Relaxed point defects in CsDyTe2 (R-3m)

Each is one defect in a periodic cell, named by the atoms that it adds and removes. Nearby atoms may have rearranged, and its site needn't be the most stable one. Unless it was free, the lattice is the bulk crystal's, which may come from another functional.

One Te vacancy (Cs12Dy12Te23, charge +2), relaxed in r2SCAN:
47
Lattice="-9.0597 2.6153 -8.9122 -2.2649 -9.1536 -8.9122 -11.3246 1.3077 8.9122" pbc="T T T"
Cs -11.326 -6.535 -17.814
Te -13.504 -5.279 -14.925
Dy -11.312 -3.606 -13.561
Te -6.849 -6.571 -11.682
Te -13.524 -2.639 -11.686
Te -9.118 -2.641 -11.685
Cs -4.547 -5.257 -8.913
Cs -18.133 -5.202 -8.923
Cs -11.289 -1.269 -8.897
Cs -6.83 -1.304 -8.913
Cs -13.648 -5.191 -8.843
Cs -9.012 -5.202 -8.837
Te -13.736 -0.081 -6.233
Te -9.041 -7.856 -6.144
Te -15.897 -3.929 -6.125
Te -11.328 -3.898 -6.141
Te -6.764 -3.903 -6.116
Te -20.459 -3.965 -6.037
Te -9.062 0.104 -6.014
Dy -11.622 1.141 -4.645
Dy -6.514 1.161 -4.647
Dy -11.3 -6.523 -4.467
Dy -6.788 -6.534 -4.455
Dy -9.057 -2.604 -4.455
Dy -15.795 -6.534 -4.43
Dy -13.635 -2.668 -4.435
Dy -18.141 -2.626 -4.429
Dy -4.525 -2.612 -4.405
Dy -15.923 1.302 -4.434
Te -13.573 -5.234 -2.751
Te -9.049 -5.221 -2.78
Te -15.88 -1.318 -2.757
Te -11.323 -1.261 -2.792
Te -2.25 -1.297 -2.759
Te -6.783 -1.239 -2.774
Te -13.55 2.604 -2.79
Te -18.119 2.634 -2.749
Cs -6.852 -3.955 -0.062
Cs -13.557 0.024 -0.107
Cs -11.308 -3.948 -0.013
Cs -4.482 0.018 0.013
Cs -9.056 -0.068 0.071
Te -13.582 -2.469 2.679
Te -15.722 1.241 2.682
Te -9.088 -2.645 2.792
Te -11.311 1.319 2.764
Dy -11.295 -1.255 4.482

One Dy vacancy (Cs12Dy11Te24, charge -3), relaxed in r2SCAN:
47
Lattice="-9.0597 2.6153 -8.9122 -2.2649 -9.1536 -8.9122 -11.3246 1.3077 8.9122" pbc="T T T"
Dy -11.322 -3.927 -13.372
Te -11.328 -6.546 -11.66
Te -6.83 -6.535 -11.689
Te -9.071 -2.653 -11.686
Te -13.545 -2.621 -11.678
Cs -18.159 -5.221 -9.007
Cs -4.622 -5.214 -8.901
Cs -6.822 -1.403 -8.903
Cs -15.739 -1.245 -8.882
Cs -11.294 -1.22 -8.93
Cs -13.545 -5.25 -8.825
Cs -9.109 -5.262 -8.832
Te -8.922 -7.911 -6.197
Te -20.377 -3.926 -6.173
Te -15.88 -3.922 -6.181
Te -11.305 -3.778 -6.199
Te -4.493 -7.857 -6.144
Te -6.786 -3.923 -6.136
Te -13.578 0.003 -6.104
Te -9.048 0.03 -6.143
Dy -15.774 -6.538 -4.478
Dy -13.543 -2.694 -4.461
Dy -18.122 -2.621 -4.456
Dy -4.529 -2.619 -4.46
Dy -11.321 1.306 -4.463
Dy -6.793 1.302 -4.46
Dy -15.896 1.38 -4.46
Dy -6.874 -6.549 -4.443
Dy -9.104 -2.687 -4.441
Te -15.863 -1.318 -2.817
Te -6.775 -1.273 -2.761
Te -2.269 -1.317 -2.784
Te -13.722 -5.176 -2.731
Te -8.901 -5.147 -2.69
Te -11.315 -1.284 -2.736
Te -18.134 2.465 -2.724
Te -13.561 2.606 -2.737
Cs -13.536 -7.821 -0.088
Cs -11.333 -3.969 -0.094
Cs -13.703 -0.07 -0.038
Cs -4.439 -0.023 -0.015
Cs -9.049 0.037 0.088
Te -9.064 -2.647 2.729
Te -11.482 1.213 2.683
Te -13.608 -2.659 2.755
Te -15.895 1.306 2.755
Dy -11.276 -1.247 4.433

One interstitial Te atom (Cs12Dy12Te25, charge -2), relaxed in r2SCAN:
49
Lattice="-9.0597 2.6153 -8.9122 -2.2649 -9.1536 -8.9122 -11.3246 1.3077 8.9122" pbc="T T T"
Cs -11.295 -6.522 -17.776
Dy -11.354 -4.057 -13.144
Te -6.783 -6.554 -11.646
Te -13.583 -2.551 -11.634
Te -9.068 -2.596 -11.647
Te -11.503 -6.643 -11.463
Cs -4.562 -5.254 -8.929
Cs -18.14 -5.224 -8.864
Cs -9.089 -5.249 -8.88
Cs -11.312 -1.313 -8.875
Cs -6.828 -1.325 -8.929
Cs -13.686 -5.168 -8.847
Cs -15.791 -1.272 -8.85
Te -6.753 -3.896 -6.189
Te -4.536 -7.922 -6.098
Te -8.965 -7.804 -6.094
Te -15.889 -3.95 -6.133
Te -11.243 -3.86 -6.095
Te -13.622 -0.017 -6.106
Te -9.127 0.03 -6.1
Te -20.46 -3.97 -6.039
Dy -4.344 -2.509 -4.686
Dy -15.818 -6.686 -4.608
Dy -6.718 -6.461 -4.454
Dy -13.583 -2.678 -4.479
Dy -8.957 -2.587 -4.451
Dy -15.906 1.345 -4.479
Dy -18.229 -2.678 -4.442
Dy -11.347 1.294 -4.445
Dy -11.143 -6.431 -4.216
Dy -6.923 1.344 -4.233
Te -15.951 -1.366 -2.879
Te -11.264 -1.391 -2.813
Te -13.631 2.712 -2.818
Te -13.594 -5.219 -2.727
Te -6.735 -1.336 -2.719
Te -18.114 2.608 -2.728
Te -8.872 -5.124 -2.645
Te -2.236 -1.292 -2.616
Cs -13.659 -0.034 -0.692
Cs -11.331 -3.942 0.047
Cs -4.528 0.013 0.035
Cs -9.048 -0.12 0.062
Te -13.503 0.049 2.564
Te -13.653 -3.179 2.814
Te -9.101 -2.631 2.778
Te -16.372 1.535 2.806
Te -10.741 1.641 2.823
Dy -11.433 -1.2 4.301

One interstitial Te atom (Cs12Dy12Te25, charge -1, atomic moments summing to 0.7 μB), relaxed in r2SCAN:
49
Lattice="-9.0597 2.6153 -8.9122 -2.2649 -9.1536 -8.9122 -11.3246 1.3077 8.9122" pbc="T T T"
Cs -11.312 -6.533 -17.772
Dy -11.374 -4.025 -13.214
Te -6.809 -6.559 -11.663
Te -9.087 -2.615 -11.662
Te -13.588 -2.548 -11.644
Te -11.455 -6.616 -11.529
Cs -18.132 -5.252 -8.854
Cs -4.599 -5.267 -8.931
Cs -13.686 -5.157 -8.909
Cs -9.094 -5.249 -8.879
Cs -6.858 -1.35 -8.93
Cs -11.323 -1.336 -8.864
Cs -15.799 -1.276 -8.831
Te -6.76 -3.901 -6.151
Te -4.549 -7.906 -6.11
Te -8.996 -7.802 -6.08
Te -20.465 -3.971 -6.083
Te -15.885 -3.965 -6.134
Te -11.255 -3.889 -6.08
Te -13.624 -0.019 -6.113
Te -9.118 0.011 -6.115
Dy -4.38 -2.532 -4.577
Dy -15.823 -6.61 -4.502
Dy -6.733 -6.481 -4.45
Dy -18.233 -2.679 -4.471
Dy -13.592 -2.67 -4.48
Dy -15.904 1.334 -4.481
Dy -11.351 1.289 -4.451
Dy -8.979 -2.589 -4.449
Dy -6.906 1.311 -4.303
Dy -11.13 -6.425 -4.185
Te -15.979 -1.378 -2.898
Te -11.29 -1.374 -2.806
Te -13.629 2.679 -2.808
Te -13.597 -5.216 -2.711
Te -6.734 -1.341 -2.729
Te -18.115 2.604 -2.714
Te -8.891 -5.134 -2.635
Te -2.248 -1.298 -2.601
Cs -13.748 -0.092 -0.651
Cs -9.047 -0.121 0.005
Cs -4.554 0.016 0.046
Cs -11.349 -3.926 0.057
Te -13.212 0.216 2.597
Te -13.702 -3.032 2.785
Te -9.112 -2.62 2.776
Te -16.271 1.415 2.78
Te -10.68 1.682 2.753
Dy -11.371 -1.245 4.409

One interstitial Dy atom (Cs12Dy13Te24, charge +3), relaxed in r2SCAN:
49
Lattice="-9.0597 2.6153 -8.9122 -2.2649 -9.1536 -8.9122 -11.3246 1.3077 8.9122" pbc="T T T"
Dy -11.356 -4.078 -13.308
Te -11.399 -6.581 -11.604
Te -6.87 -6.515 -11.628
Te -13.597 -2.687 -11.642
Te -9.077 -2.701 -11.623
Cs -9.132 -5.277 -8.872
Cs -18.078 -5.156 -8.907
Cs -13.624 -5.206 -8.889
Cs -4.564 -5.224 -8.917
Cs -15.813 -1.281 -8.905
Cs -11.321 -1.302 -8.903
Cs -6.806 -1.34 -8.917
Cs -9.071 2.609 -8.905
Te -4.523 -7.848 -6.155
Te -6.851 -3.955 -6.182
Te -13.583 0.005 -6.17
Te -9.057 0.007 -6.155
Te -9.074 -7.852 -6.138
Te -20.42 -3.944 -6.117
Te -15.852 -3.857 -6.146
Te -11.338 -3.928 -6.138
Dy -6.808 -6.584 -4.487
Dy -18.148 -2.634 -4.451
Dy -13.553 -2.553 -4.462
Dy -9.107 -2.602 -4.487
Dy -15.784 1.308 -4.464
Dy -11.341 1.298 -4.497
Dy -11.165 -6.445 -4.373
Dy -6.944 1.358 -4.396
Dy -4.89 -2.821 -4.292
Dy -15.83 -6.122 -4.249
Te -2.265 -1.31 -2.982
Te -15.886 -1.324 -2.803
Te -11.29 -1.309 -2.786
Te -13.573 2.646 -2.789
Te -13.501 -5.171 -2.702
Te -8.981 -5.183 -2.749
Te -6.86 -1.275 -2.729
Te -18.023 2.661 -2.703
Cs -13.597 -0.003 -0.428
Cs -11.237 -3.925 0.004
Cs -9.064 -0.046 0.029
Cs -4.523 0.001 0.01
Te -13.579 -2.792 2.77
Te -9.005 -2.649 2.768
Te -16.001 1.396 2.77
Te -11.169 1.403 2.802
Dy -13.581 0.001 3.046
Dy -10.953 -1.503 4.67

One interstitial Dy atom (Cs12Dy13Te24, charge +2, atomic moments summing to 0.8 μB), loosely relaxed in r2SCAN:
49
Lattice="-9.0597 2.6153 -8.9122 -2.2649 -9.1536 -8.9122 -11.3246 1.3077 8.9122" pbc="T T T"
Dy -11.345 -4.047 -13.307
Te -11.397 -6.577 -11.613
Te -6.876 -6.508 -11.627
Te -13.604 -2.68 -11.638
Te -9.073 -2.702 -11.625
Cs -9.131 -5.275 -8.886
Cs -18.082 -5.169 -8.886
Cs -13.618 -5.203 -8.875
Cs -4.572 -5.228 -8.923
Cs -15.823 -1.287 -8.894
Cs -11.316 -1.291 -8.923
Cs -6.816 -1.347 -8.919
Te -6.844 -3.951 -6.168
Te -13.584 0.005 -6.161
Te -4.519 -7.851 -6.147
Te -9.052 -7.847 -6.129
Te -20.421 -3.941 -6.117
Te -15.856 -3.876 -6.136
Te -11.32 -3.917 -6.131
Te -9.062 0.011 -6.149
Dy -6.806 -6.576 -4.48
Dy -13.562 -2.576 -4.465
Dy -9.099 -2.604 -4.481
Dy -15.805 1.311 -4.468
Dy -11.334 1.301 -4.495
Dy -11.191 -6.46 -4.367
Dy -18.142 -2.633 -4.441
Dy -6.913 1.354 -4.396
Dy -15.836 -6.225 -4.274
Dy -4.846 -2.797 -4.299
Te -2.278 -1.326 -2.939
Te -15.877 -1.32 -2.804
Te -11.292 -1.309 -2.787
Te -13.576 2.643 -2.791
Te -13.503 -5.167 -2.704
Te -8.981 -5.184 -2.747
Te -6.858 -1.284 -2.726
Te -18.023 2.656 -2.705
Cs -13.6 -0.008 -0.421
Cs -11.252 -3.919 0.024
Cs -9.054 -0.043 0.04
Cs -4.507 0.001 -0.011
Cs -0.017 -0.01 -0.008
Te -16.042 1.364 2.748
Te -13.616 -2.788 2.762
Te -9.021 -2.644 2.776
Te -11.09 1.436 2.771
Dy -13.539 0.046 3.026
Dy -11.034 -1.46 4.646

Te in place of one Cs atom (Cs11Dy12Te25, charge +1), relaxed in r2SCAN:
48
Lattice="-9.0597 2.6153 -8.9122 -2.2649 -9.1536 -8.9122 -11.3246 1.3077 8.9122" pbc="T T T"
Te -13.551 -5.472 -14.988
Dy -11.314 -3.874 -13.301
Te -6.888 -6.472 -11.842
Te -11.332 -6.584 -11.691
Te -13.588 -2.625 -11.702
Te -9.03 -2.605 -11.732
Cs -18.185 -5.324 -9.002
Cs -9.065 -5.202 -8.97
Cs -11.242 -1.171 -8.954
Cs -13.594 -5.218 -8.948
Cs -15.826 -1.371 -8.894
Te -2.304 -8.127 -7.821
Te -8.992 -7.802 -6.22
Te -15.917 -3.929 -6.177
Te -11.333 -3.933 -6.194
Te -6.79 -3.917 -6.192
Te -13.568 -0.044 -6.158
Te -20.454 -4.162 -6.11
Te -9.078 -0.084 -6.089
Dy -15.877 -6.566 -4.509
Dy -11.371 -6.561 -4.518
Dy -13.591 -2.689 -4.499
Dy -9.075 -2.683 -4.48
Dy -4.479 -2.626 -4.487
Dy -15.829 1.369 -4.541
Dy -6.914 -6.391 -4.424
Dy -17.954 -2.449 -4.397
Dy -6.85 1.058 -4.367
Dy -11.3 1.048 -4.349
Te -18.11 2.623 -2.862
Te -13.51 2.673 -2.905
Te -13.618 -5.294 -2.824
Te -9.107 -5.254 -2.76
Te -2.235 -1.295 -2.831
Te -15.798 -1.239 -2.759
Te -11.34 -1.468 -2.704
Te -6.78 -1.453 -2.721
Cs -15.889 -3.943 -0.084
Cs -4.415 0.001 -0.105
Cs -11.348 -4.024 0.002
Cs -13.585 0.021 -0.008
Cs -9.034 -0.017 -0.018
Cs -18.228 0.164 -0.04
Te -13.586 -2.673 2.747
Te -9.051 -2.621 2.714
Te -15.893 1.263 2.738
Te -11.338 1.308 2.689
Dy -11.317 -1.273 4.41

Te in place of one Cs atom (Cs11Dy12Te25, charge -1), relaxed in r2SCAN:
48
Lattice="-9.0597 2.6153 -8.9122 -2.2649 -9.1536 -8.9122 -11.3246 1.3077 8.9122" pbc="T T T"
Dy -11.325 -3.942 -13.302
Te -6.758 -6.605 -11.671
Te -9.044 -2.613 -11.654
Te -11.332 -6.565 -11.571
Te -13.581 -2.598 -11.62
Cs -18.572 -5.19 -8.926
Cs -13.646 -5.218 -8.891
Cs -9.027 -5.24 -8.905
Cs -4.558 -5.249 -8.874
Cs -15.853 -1.366 -8.896
Cs -11.213 -1.145 -8.908
Cs -6.939 -1.131 -8.926
Te -8.933 -7.918 -6.226
Te -15.851 -3.973 -6.104
Te -11.355 -3.926 -6.12
Te -6.826 -3.933 -6.133
Te -13.559 -0.021 -6.133
Te -4.511 -7.872 -5.99
Te -20.42 -3.952 -6.002
Te -9.092 0.015 -6.049
Dy -15.94 -6.666 -4.557
Dy -11.21 -6.652 -4.595
Dy -4.535 -2.653 -4.468
Dy -15.851 1.266 -4.463
Dy -6.767 -6.555 -4.414
Dy -18.139 -2.675 -4.42
Dy -13.604 -2.553 -4.448
Dy -9.052 -2.609 -4.422
Dy -11.333 1.318 -4.361
Dy -6.828 1.285 -4.391
Te -13.564 -5.463 -2.901
Te -2.239 -1.371 -2.901
Te -18.125 2.568 -2.927
Te -9.085 -5.264 -2.791
Te -15.863 -1.329 -2.736
Te -11.354 -1.348 -2.718
Te -6.75 -1.345 -2.712
Te -13.661 2.608 -2.697
Te -13.55 -6.685 -0.399
Cs -11.309 -3.928 0.035
Cs -8.996 -0.086 0.01
Cs -13.65 -0.031 0.017
Cs -4.062 -0.002 -0.013
Te -15.947 1.269 2.727
Te -11.316 1.255 2.664
Te -13.613 -2.681 2.765
Te -9.027 -2.71 2.759
Dy -11.322 -1.354 4.378

Te in place of one Cs atom (Cs11Dy12Te25, charge -3), relaxed in r2SCAN:
48
Lattice="-9.0597 2.6153 -8.9122 -2.2649 -9.1536 -8.9122 -11.3246 1.3077 8.9122" pbc="T T T"
Te -13.581 -5.283 -14.752
Dy -11.337 -3.933 -13.21
Te -6.705 -6.575 -11.649
Te -13.572 -2.519 -11.582
Te -9.041 -2.524 -11.649
Te -11.337 -6.551 -11.468
Cs -4.247 -5.75 -8.911
Cs -18.739 -5.236 -8.918
Cs -8.933 -5.161 -8.923
Cs -13.664 -5.125 -8.911
Cs -15.86 -1.32 -8.914
Cs -11.037 -0.798 -8.905
Cs -7.081 -0.844 -8.91
Te -9.069 2.598 -8.912
Te -8.932 -7.863 -6.25
Te -15.968 -3.903 -6.241
Te -6.779 -3.926 -6.155
Te -11.268 -3.813 -6.248
Te -13.554 0.01 -6.147
Te -20.45 -3.966 -5.867
Te -9.088 0.022 -5.838
Dy -11.294 -6.528 -4.653
Dy -15.861 -6.545 -4.616
Dy -13.627 -2.632 -4.511
Dy -4.512 -2.608 -4.494
Dy -15.879 1.271 -4.514
Dy -6.782 -6.528 -4.396
Dy -18.154 -2.642 -4.418
Dy -9.036 -2.625 -4.398
Dy -11.371 1.272 -4.258
Dy -6.804 1.296 -4.298
Te -13.574 -5.277 -3.072
Te -2.217 -1.282 -3.046
Te -9.108 -5.271 -2.763
Te -15.884 -1.33 -2.755
Te -11.395 -1.439 -2.661
Te -6.697 -1.348 -2.669
Te -13.734 2.608 -2.659
Cs -11.619 -4.439 -0.006
Cs -13.734 -0.09 0.013
Cs -9 -0.123 0
Cs -3.951 -0.021 0.006
Te -11.329 1.296 2.553
Te -13.63 -2.728 2.734
Te -9.093 -2.73 2.672
Te -15.961 1.325 2.736
Dy -11.336 -1.321 4.295
Te -9.089 0.019 5.834

Te in place of one Cs atom (Cs11Dy12Te25, charge -2, atomic moments summing to 0.6 μB), relaxed in r2SCAN:
48
Lattice="-9.0597 2.6153 -8.9122 -2.2649 -9.1536 -8.9122 -11.3246 1.3077 8.9122" pbc="T T T"
Te -13.584 -5.279 -14.799
Dy -11.336 -3.93 -13.238
Te -6.724 -6.57 -11.657
Te -9.046 -2.551 -11.653
Te -13.582 -2.538 -11.607
Te -11.337 -6.549 -11.515
Cs -4.308 -5.641 -8.914
Cs -18.615 -5.237 -8.917
Cs -13.651 -5.152 -8.909
Cs -8.964 -5.182 -8.922
Cs -15.862 -1.319 -8.91
Cs -11.095 -0.899 -8.907
Cs -7.031 -0.929 -8.911
Te -9.067 2.599 -8.913
Te -8.955 -7.868 -6.233
Te -15.947 -3.906 -6.22
Te -6.784 -3.924 -6.165
Te -11.281 -3.829 -6.232
Te -13.562 0.008 -6.138
Te -20.436 -3.96 -5.923
Te -9.091 0.017 -5.891
Dy -15.863 -6.545 -4.587
Dy -11.296 -6.529 -4.629
Dy -13.622 -2.628 -4.503
Dy -4.523 -2.618 -4.497
Dy -15.876 1.275 -4.503
Dy -6.791 -6.528 -4.41
Dy -18.142 -2.635 -4.417
Dy -9.042 -2.626 -4.408
Dy -11.37 1.273 -4.281
Dy -6.802 1.293 -4.325
Te -13.575 -5.272 -3.019
Te -2.232 -1.295 -2.99
Te -9.102 -5.263 -2.774
Te -11.383 -1.424 -2.678
Te -15.878 -1.329 -2.749
Te -6.716 -1.346 -2.694
Te -13.712 2.613 -2.681
Cs -11.569 -4.354 -0.006
Cs -13.701 -0.071 0.011
Cs -9.015 -0.101 0.001
Cs -4.055 -0.018 0.003
Te -11.33 1.295 2.603
Te -13.619 -2.707 2.742
Te -9.086 -2.714 2.694
Te -15.941 1.317 2.745
Dy -11.331 -1.325 4.327
Te -9.083 0.021 5.892

Te in place of one Dy atom (Cs12Dy11Te25, charge -1), relaxed in r2SCAN:
48
Lattice="-9.0597 2.6153 -8.9122 -2.2649 -9.1536 -8.9122 -11.3246 1.3077 8.9122" pbc="T T T"
Dy -11.3 -3.925 -13.37
Te -11.335 -6.534 -11.667
Te -6.929 -6.509 -11.653
Te -13.583 -2.626 -11.696
Te -9.047 -2.595 -11.666
Cs -18.106 -5.249 -8.946
Cs -13.605 -5.21 -8.894
Cs -11.3 -1.368 -8.922
Cs -9.134 -5.272 -8.809
Cs -4.802 -5.116 -8.782
Te -8.555 -8.096 -6.44
Te -4.391 -7.881 -6.168
Te -20.369 -3.934 -6.161
Te -9.066 -0.027 -6.161
Te -15.888 -3.903 -6.134
Te -6.841 -3.874 -6.098
Te -13.52 -0.129 -6.142
Te -11.395 -3.933 -6.039
Dy -6.74 -6.627 -4.569
Dy -15.76 1.338 -4.602
Te -11.337 -6.526 -4.497
Dy -18.139 -2.594 -4.452
Dy -4.526 -2.615 -4.461
Dy -11.304 1.278 -4.464
Dy -6.814 1.306 -4.458
Dy -9.088 -2.625 -4.41
Dy -15.908 -6.448 -4.344
Dy -13.687 -2.645 -4.307
Te -9.041 -5.323 -2.866
Te -18.054 2.638 -2.894
Te -2.209 -1.356 -2.824
Te -15.925 -1.189 -2.77
Te -13.55 2.593 -2.78
Te -11.313 -1.291 -2.71
Te -6.792 -1.313 -2.75
Te -14.072 -4.995 -2.476
Cs -13.508 -7.816 -0.101
Cs -11.37 -3.995 -0.08
Cs -4.249 -0.125 -0.13
Cs -6.809 -3.927 -0.02
Cs -13.581 -0.005 0.011
Cs -18.139 0.069 -0.001
Cs -9 0.072 0.081
Te -13.586 -2.613 2.748
Te -9.062 -2.64 2.706
Te -15.854 1.319 2.778
Te -11.354 1.395 2.845
Dy -11.282 -1.304 4.409

Te in place of one Dy atom (Cs12Dy11Te25, charge -3), relaxed in r2SCAN:
48
Lattice="-9.0597 2.6153 -8.9122 -2.2649 -9.1536 -8.9122 -11.3246 1.3077 8.9122" pbc="T T T"
Dy -11.264 -3.873 -13.346
Te -9.046 -2.545 -11.702
Te -11.33 -6.511 -11.642
Te -6.935 -6.459 -11.59
Te -13.465 -2.576 -11.611
Cs -18.072 -5.214 -8.927
Cs -11.232 -1.166 -8.915
Cs -13.465 -5.266 -8.753
Cs -4.609 -5.202 -8.835
Cs -6.85 -1.503 -8.82
Cs -15.691 -1.26 -8.847
Cs -9.2 -5.303 -8.726
Te -8.645 -7.959 -6.158
Te -20.379 -3.921 -6.161
Te -11.272 -3.643 -6.173
Te -4.461 -7.82 -6.1
Te -15.893 -3.887 -6.132
Te -6.749 -3.93 -6.051
Te -13.569 0.02 -6.076
Te -9.042 0.046 -6.101
Te -11.697 -7.597 -5.924
Dy -13.558 -2.677 -4.457
Dy -18.185 -2.569 -4.456
Dy -9.069 -2.664 -4.404
Dy -4.438 -2.59 -4.446
Dy -11.314 1.337 -4.435
Dy -6.819 1.318 -4.426
Dy -15.881 1.359 -4.402
Dy -6.754 -6.491 -4.298
Dy -15.955 -6.382 -4.298
Te -15.91 -1.353 -2.846
Te -6.703 -1.278 -2.763
Te -2.177 -1.258 -2.787
Te -13.741 -5.157 -2.697
Te -8.889 -5.139 -2.654
Te -11.332 -1.289 -2.744
Te -13.521 2.614 -2.675
Te -18.015 2.363 -2.508
Cs -13.869 -0.199 -0.221
Cs -11.325 -3.969 -0.067
Cs -9.024 -0.135 -0.108
Cs -13.497 -7.814 -0.048
Cs -4.358 -0.045 -0.028
Te -12.209 1.235 2.494
Te -9.023 -2.649 2.719
Te -13.53 -2.608 2.777
Te -15.955 1.324 2.795
Dy -11.065 -0.961 4.318

Te in place of one Dy atom (Cs12Dy11Te25, charge -2, atomic moments summing to 0.6 μB), relaxed in r2SCAN:
48
Lattice="-9.0597 2.6153 -8.9122 -2.2649 -9.1536 -8.9122 -11.3246 1.3077 8.9122" pbc="T T T"
Dy -11.282 -3.88 -13.362
Te -9.041 -2.55 -11.71
Te -11.332 -6.503 -11.641
Te -6.912 -6.467 -11.614
Te -13.477 -2.564 -11.63
Cs -18.089 -5.196 -8.931
Cs -4.594 -5.205 -8.856
Cs -15.718 -1.252 -8.883
Cs -11.245 -1.172 -8.912
Cs -13.538 -5.178 -8.832
Cs -9.124 -5.199 -8.804
Cs -6.83 -1.456 -8.806
Te -8.682 -7.95 -6.2
Te -20.388 -3.919 -6.159
Te -11.287 -3.727 -6.193
Te -4.487 -7.825 -6.105
Te -15.883 -3.886 -6.14
Te -6.75 -3.918 -6.067
Te -13.555 0.004 -6.099
Te -9.047 0.043 -6.108
Te -11.63 -7.677 -5.422
Dy -13.535 -2.687 -4.456
Dy -18.164 -2.592 -4.471
Dy -15.851 1.301 -4.456
Dy -9.081 -2.673 -4.415
Dy -4.47 -2.572 -4.44
Dy -11.311 1.329 -4.434
Dy -6.823 1.316 -4.433
Dy -6.749 -6.473 -4.314
Dy -15.941 -6.386 -4.319
Te -15.9 -1.341 -2.832
Te -2.184 -1.264 -2.8
Te -13.738 -5.163 -2.705
Te -8.901 -5.16 -2.689
Te -11.309 -1.283 -2.734
Te -6.748 -1.265 -2.747
Te -13.554 2.615 -2.718
Te -18.039 2.351 -2.559
Cs -13.82 -0.161 -0.189
Cs -11.329 -3.975 -0.089
Cs -4.372 -0.053 -0.058
Cs -13.529 -7.807 -0.041
Cs -9.064 0.015 0.019
Te -12.02 1.249 2.515
Te -9.03 -2.669 2.697
Te -13.559 -2.611 2.76
Te -15.911 1.335 2.789
Dy -11.158 -1.145 4.339

Cs in place of one Te atom (Cs13Dy12Te23, charge +3), relaxed in r2SCAN:
48
Lattice="-9.0597 2.6153 -8.9122 -2.2649 -9.1536 -8.9122 -11.3246 1.3077 8.9122" pbc="T T T"
Cs -11.314 -6.529 -17.804
Te -13.474 -5.277 -14.92
Dy -11.308 -3.434 -13.713
Te -6.921 -6.595 -11.657
Te -13.476 -2.661 -11.696
Te -9.189 -2.672 -11.671
Cs -11.336 -6.439 -11.615
Cs -4.552 -5.251 -8.906
Cs -18.126 -5.193 -8.921
Cs -11.291 -1.254 -8.876
Cs -6.845 -1.299 -8.903
Cs -13.772 -5.105 -8.688
Cs -8.896 -5.13 -8.681
Te -13.852 -0.141 -6.282
Te -9.03 -7.859 -6.112
Te -15.94 -3.922 -6.065
Te -11.329 -3.876 -6.11
Te -6.728 -3.871 -6.072
Te -20.486 -3.966 -6.014
Te -9.056 0.146 -5.991
Dy -11.736 1.077 -4.774
Dy -6.4 1.107 -4.76
Dy -15.781 -6.527 -4.392
Dy -11.29 -6.509 -4.449
Dy -6.769 -6.525 -4.448
Dy -13.659 -2.672 -4.405
Dy -18.174 -2.631 -4.374
Dy -9.046 -2.585 -4.438
Dy -4.498 -2.577 -4.374
Dy -15.946 1.293 -4.41
Te -9.035 -5.213 -2.786
Te -11.306 -1.203 -2.811
Te -6.786 -1.177 -2.769
Te -13.486 2.607 -2.816
Te -13.567 -5.224 -2.729
Te -15.895 -1.316 -2.73
Te -2.237 -1.283 -2.721
Te -18.112 2.644 -2.732
Cs -13.519 0.077 -0.18
Cs -6.884 -3.969 -0.104
Cs -11.298 -3.927 -0.016
Cs -4.476 0.017 0.032
Cs -9.056 -0.18 0.2
Te -13.567 -2.315 2.612
Te -15.617 1.215 2.632
Te -9.105 -2.667 2.839
Te -11.296 1.34 2.795
Dy -11.286 -1.226 4.51

Cs in place of one Dy atom (Cs13Dy11Te24, charge -2), relaxed in r2SCAN:
48
Lattice="-9.0597 2.6153 -8.9122 -2.2649 -9.1536 -8.9122 -11.3246 1.3077 8.9122" pbc="T T T"
Dy -11.313 -3.939 -13.371
Te -6.852 -6.521 -11.698
Te -9.069 -2.675 -11.697
Te -13.512 -2.61 -11.67
Te -11.324 -6.54 -11.646
Cs -18.142 -5.236 -8.983
Cs -11.261 -1.14 -8.986
Cs -9.105 -5.257 -8.839
Cs -13.564 -5.227 -8.846
Cs -4.705 -5.203 -8.844
Cs -6.855 -1.478 -8.844
Cs -15.655 -1.194 -8.827
Te -8.713 -8.013 -6.289
Te -11.294 -3.545 -6.29
Te -20.382 -3.925 -6.185
Te -15.872 -3.91 -6.191
Te -4.469 -7.867 -6.132
Te -6.807 -3.933 -6.083
Te -13.545 0.022 -6.1
Te -9.045 0.058 -6.134
Dy -15.874 -6.526 -4.502
Cs -11.322 -6.54 -4.46
Dy -18.139 -2.63 -4.487
Dy -13.59 -2.612 -4.458
Dy -4.527 -2.616 -4.46
Dy -15.849 1.3 -4.46
Dy -6.802 1.32 -4.46
Dy -6.772 -6.554 -4.417
Dy -9.061 -2.59 -4.417
Dy -11.302 1.318 -4.432
Te -15.896 -1.334 -2.821
Te -2.248 -1.301 -2.834
Te -6.748 -1.244 -2.755
Te -11.322 -1.282 -2.724
Te -13.567 2.601 -2.728
Te -13.932 -5.069 -2.63
Te -8.734 -5.043 -2.595
Te -18.146 2.234 -2.63
Cs -13.542 -7.821 -0.078
Cs -11.339 -3.943 -0.073
Cs -13.783 -0.115 -0.089
Cs -4.35 -0.031 -0.076
Cs -9.044 0.018 0.067
Te -11.647 1.119 2.589
Te -13.63 -2.682 2.746
Te -9.058 -2.644 2.721
Te -15.928 1.3 2.749
Dy -11.321 -1.335 4.411
